Crystal record: NaAuI6 (P-1)

The starting structure is a guess, made by putting other elements into another crystal's structure, and relaxing or resizing it with learned potentials.

HSE06: hybrid DFT (our DFT code), gave the structure
r2SCAN: meta-GGA DFT (our DFT code), relaxed for itself
r2SCAN+SOC: meta-GGA DFT (our DFT code), relaxed for itself
PET-OMAD-S: machine-learned potential, relaxed for itself

Computing times, on virtual CPUs of a shared AMD EPYC server
Method | k-points | One run
HSE06 (our DFT code) | 5×3×2 | 86 s on 2 CPUs
r2SCAN (our DFT code) | 6×4×3 | 2 min on 1 CPU
r2SCAN+SOC (our DFT code) | 6×4×3 | 76 s on 4 CPUs
B1WC (VASP) | 4×2×2 | not given
PET-OMAD-S | n/a | under 1 s on 1 CPU
One run is the wall time to compute the 8-atom cell from scratch, at fixed geometry with those k-points, plus any analysis of its bands, orbitals and charges, which differs between methods. Semilocal runs correct the energies, forces and stresses of HSE06 (our DFT code) and B1WC (VASP) for a coarse k-mesh, and a single run's time leaves them out.

The formation energy's elemental references include the I2 molecule.

Property | HSE06 | r2SCAN | r2SCAN+SOC | PET-OMAD-S
Band gap (eV) | 1.53 | 1.01 | 0.86 | n/a
Formation energy (eV/atom) | −0.504 | −0.593 | −0.588 | −0.520
Volume per atom (Å³) | 47.92 | 45.17 | 45.27 | 41.11
Bulk modulus (GPa) | 5 | 7 | n/a | 10
Harmonic-mean electron mass (m_e) | n/a | 1.633 | 1.399 | n/a
Shear modulus (GPa) | 3 | 3 | n/a | 6

Local-orbital vdW-DF-C09 in the program SIESTA has no result, as its relaxation didn't settle in 14 steps. Local-orbital rev-vdW-DF2 in the program CP2K has no result, as it relaxes the parent to another structure.

At 0 K, PBEsol in our DFT code finds a vibration that is very soft or unstable.

The crystal is triclinic (P-1). Its primitive cell in POSCAR format:
NaAuI6
1.0
4.8261 -0.0665 -0.0135
-0.2721 7.6693 -0.0205
-1.7901 -0.9295 10.3694
Na I Au
1 6 1
Direct
0 0 0
0.1029 0.3172 0.8291
0.8971 0.6828 0.1709
0.4108 0.0986 0.5962
0.5892 0.9014 0.4038
0.4518 0.7632 0.8518
0.5482 0.2368 0.1482
0.5 0.5 0

Na has 6 I at 3.22 to 3.40 Å; Au has 4 I at 2.65 Å.